Relaxed structures: P63/mmc BN(0001) on P312 SrGeTeO6(0001)

8 cells of BN(0001) on 2 of SrGeTeO6(0001), with [11-20] along [2-1-10]; the film is strained by +1.2% and +1.2% in the plane and +0.5% along its normal. The learned potential PET-MAD placed the film on the substrate, for up to three pairs of terminations. DFT then relaxed up to 6 Å on each side of the interface, with the rest of the substrate held and the rest of the film rigid, and the same atoms of each slab alone.

The interface (48 B, 8 Ge, 48 N, 48 O, 8 Sr and 8 Te atoms), relaxed in r2SCAN+rVV10:
168
Lattice="-2.5336 4.3884 0 -7.6009 -4.3884 0 0 0 53.76" pbc="T T F"
Sr -10.077 -0.023 6.918
O -7.127 -0.027 8.043
O -6.67 -2.678 8.116
O -9.118 -1.751 8.073
O -4.068 -1.63 8.126
O -1.886 -0.025 8.147
O -4.064 1.725 8.085
Ge -7.582 -1.424 9.208
Te -2.56 1.442 9.23
Te -7.565 1.483 9.156
Ge -5.075 2.885 9.17
O -8.542 -2.694 10.267
O -6.032 -1.638 10.253
O -3.134 -0.051 10.288
O -8.235 0.005 10.26
O -5.984 1.631 10.271
O -3.509 2.743 10.291
Sr -7.599 -4.38 11.907
Sr -5.067 -0.01 11.906
O -6.648 -2.711 13.53
O -9.159 -1.664 13.53
O -4.092 -1.664 13.53
O -6.996 -0.013 13.53
O -1.929 -0.013 13.53
O -4.114 1.677 13.53
Te -5.067 -2.926 14.605
Ge -7.601 -1.463 14.605
Ge -2.534 -1.463 14.605
Te -2.534 1.463 14.605
O -8.554 -2.711 15.679
O -6.043 -1.664 15.679
O -8.206 -0.013 15.679
O -3.139 -0.013 15.679
O -6.02 1.677 15.679
O -3.509 2.724 15.679
Sr -5.067 0 17.303
Sr 0 0 17.303
O -6.648 -2.711 18.927
O -9.159 -1.664 18.927
O -4.092 -1.664 18.927
O -6.996 -0.013 18.927
O -1.929 -0.013 18.927
O -4.114 1.677 18.927
Te -5.067 -2.926 20.002
Ge -7.601 -1.463 20.002
Ge -2.534 -1.463 20.002
Te -2.534 1.463 20.002
O -8.554 -2.711 21.077
O -6.043 -1.664 21.077
O -8.206 -0.013 21.077
O -3.139 -0.013 21.077
O -6.02 1.677 21.077
O -3.509 2.724 21.077
Sr -5.057 -0.005 22.701
Sr -0.012 0.003 22.701
O -6.675 -2.703 24.31
O -4.083 -1.668 24.337
O -9.183 -1.625 24.339
O -6.977 -0.026 24.325
O -1.917 -0.014 24.342
O -4.117 1.638 24.359
Te -5.104 -2.946 25.375
Ge -7.641 -1.464 25.435
Ge -5.029 2.925 25.398
Te -2.499 1.478 25.45
O -8.527 -2.714 26.485
O -6.067 -1.682 26.462
O -8.13 -0.005 26.519
O -3.075 -0.043 26.496
O -6.106 1.794 26.529
O -3.578 2.61 26.561
Sr -5.075 0.047 27.598
N -6.343 -3.624 30.141
B -7.612 -2.896 30.115
B -8.881 -0.699 30.116
B -1.267 -0.695 30.145
N -1.276 0.763 30.135
B -2.531 1.501 30.138
N -2.543 2.957 30.136
B -5.089 -2.9 30.173
N -7.612 -1.431 30.16
N -5.078 -1.428 30.205
N -2.542 -1.429 30.235
B -6.361 -0.709 30.23
N -6.342 0.762 30.207
N -3.813 0.762 30.195
B -3.801 -0.703 30.254
B -5.076 1.506 30.256
B -6.355 -3.634 33.452
N -7.621 -2.902 33.453
N -5.087 -2.902 33.456
B -7.622 -1.44 33.452
B -5.087 -1.439 33.459
B -2.552 -1.438 33.457
N -8.888 -0.707 33.453
N -6.354 -0.708 33.455
N -3.82 -0.707 33.457
N -1.287 -0.708 33.455
B -6.355 0.755 33.459
B -3.819 0.756 33.458
B -1.287 0.755 33.451
N -5.087 1.486 33.457
N -2.554 1.487 33.454
B -2.553 2.95 33.452
N -6.361 -3.636 36.733
B -7.627 -2.904 36.733
B -5.094 -2.904 36.733
N -7.627 -1.441 36.733
N -5.094 -1.441 36.733
N -2.56 -1.441 36.733
B -8.894 -0.71 36.733
B -6.361 -0.71 36.733
B -3.827 -0.71 36.733
B -1.293 -0.71 36.733
N -6.361 0.753 36.733
N -3.827 0.753 36.733
N -1.293 0.753 36.733
B -5.094 1.484 36.733
B -2.56 1.484 36.733
N -2.56 2.947 36.733
B -6.361 -3.636 39.986
N -7.627 -2.904 39.986
N -5.094 -2.904 39.986
B -7.627 -1.441 39.986
B -5.094 -1.441 39.986
B -2.56 -1.441 39.986
N -8.894 -0.71 39.986
N -6.361 -0.71 39.986
N -3.827 -0.71 39.986
N -1.293 -0.71 39.986
B -6.361 0.753 39.986
B -3.827 0.753 39.986
B -1.293 0.753 39.986
N -5.094 1.484 39.986
N -2.56 1.484 39.986
B -2.56 2.947 39.986
N -6.353 -3.644 43.376
B -7.62 -2.913 43.377
B -5.086 -2.913 43.377
N -7.62 -1.45 43.376
N -5.087 -1.45 43.376
N -2.553 -1.45 43.376
B -8.887 -0.718 43.377
B -6.353 -0.718 43.377
B -3.819 -0.719 43.377
B -1.286 -0.719 43.377
N -6.353 0.744 43.376
N -3.82 0.744 43.376
N -1.286 0.744 43.376
B -5.086 1.476 43.377
B -2.553 1.476 43.377
N -2.553 2.938 43.376
B -6.349 -3.638 46.722
N -7.616 -2.906 46.723
N -5.083 -2.906 46.723
B -7.616 -1.443 46.722
B -5.082 -1.443 46.722
B -2.549 -1.443 46.722
N -8.883 -0.711 46.723
N -6.35 -0.711 46.723
N -3.816 -0.711 46.723
N -1.282 -0.712 46.723
B -6.349 0.751 46.722
B -3.815 0.751 46.722
B -1.282 0.751 46.722
N -5.083 1.483 46.723
N -2.549 1.483 46.723
B -2.549 2.945 46.722

The strained slab of P63/mmc BN(0001) alone (48 B and 48 N atoms), relaxed in r2SCAN+rVV10:
96
Lattice="-2.5336 4.3884 0 -7.6009 -4.3884 0 0 0 30.24" pbc="T T F"
N -6.338 -3.635 6.755
B -7.605 -2.904 6.756
B -5.072 -2.904 6.756
N -7.606 -1.441 6.755
N -5.072 -1.441 6.755
N -2.539 -1.441 6.755
B -8.872 -0.709 6.757
B -6.339 -0.709 6.757
B -3.805 -0.709 6.756
B -1.271 -0.709 6.756
N -6.339 0.754 6.755
N -3.805 0.754 6.755
N -1.272 0.754 6.755
B -5.072 1.485 6.756
B -2.538 1.485 6.756
N -2.538 2.947 6.755
B -6.356 -3.641 10.11
N -7.623 -2.91 10.11
N -5.089 -2.909 10.11
B -7.622 -1.447 10.11
B -5.088 -1.447 10.11
B -2.555 -1.447 10.11
N -8.889 -0.715 10.11
N -6.356 -0.715 10.11
N -3.822 -0.715 10.11
N -1.288 -0.715 10.11
B -6.356 0.747 10.109
B -3.822 0.748 10.11
B -1.288 0.747 10.11
N -5.089 1.479 10.11
N -2.555 1.479 10.11
B -2.555 2.942 10.11
N -6.354 -3.637 13.495
B -7.621 -2.906 13.495
B -5.087 -2.906 13.495
N -7.621 -1.443 13.495
N -5.087 -1.443 13.495
N -2.553 -1.443 13.495
B -8.887 -0.711 13.495
B -6.354 -0.711 13.495
B -3.82 -0.711 13.495
B -1.287 -0.711 13.495
N -6.354 0.751 13.495
N -3.82 0.751 13.495
N -1.287 0.751 13.495
B -5.087 1.483 13.495
B -2.553 1.483 13.495
N -2.553 2.946 13.495
B -6.354 -3.637 16.748
N -7.621 -2.906 16.748
N -5.087 -2.906 16.748
B -7.621 -1.443 16.748
B -5.087 -1.443 16.748
B -2.553 -1.443 16.748
N -8.887 -0.711 16.748
N -6.354 -0.711 16.748
N -3.82 -0.711 16.748
N -1.287 -0.711 16.748
B -6.354 0.751 16.748
B -3.82 0.751 16.748
B -1.287 0.751 16.748
N -5.087 1.483 16.748
N -2.553 1.483 16.748
B -2.553 2.946 16.748
N -6.346 -3.646 20.138
B -7.613 -2.914 20.139
B -5.079 -2.914 20.139
N -7.613 -1.451 20.138
N -5.08 -1.451 20.138
N -2.546 -1.451 20.138
B -8.88 -0.72 20.139
B -6.346 -0.72 20.139
B -3.813 -0.72 20.139
B -1.279 -0.72 20.139
N -6.346 0.743 20.138
N -3.813 0.743 20.138
N -1.279 0.743 20.138
B -5.079 1.474 20.139
B -2.546 1.474 20.139
N -2.546 2.937 20.138
B -6.342 -3.639 23.484
N -7.61 -2.907 23.485
N -5.076 -2.907 23.485
B -7.609 -1.445 23.484
B -5.075 -1.445 23.484
B -2.542 -1.445 23.484
N -8.876 -0.713 23.485
N -6.343 -0.713 23.485
N -3.809 -0.713 23.485
N -1.275 -0.713 23.485
B -6.342 0.749 23.484
B -3.809 0.749 23.484
B -1.275 0.749 23.484
N -5.076 1.481 23.485
N -2.542 1.481 23.485
B -2.542 2.944 23.484
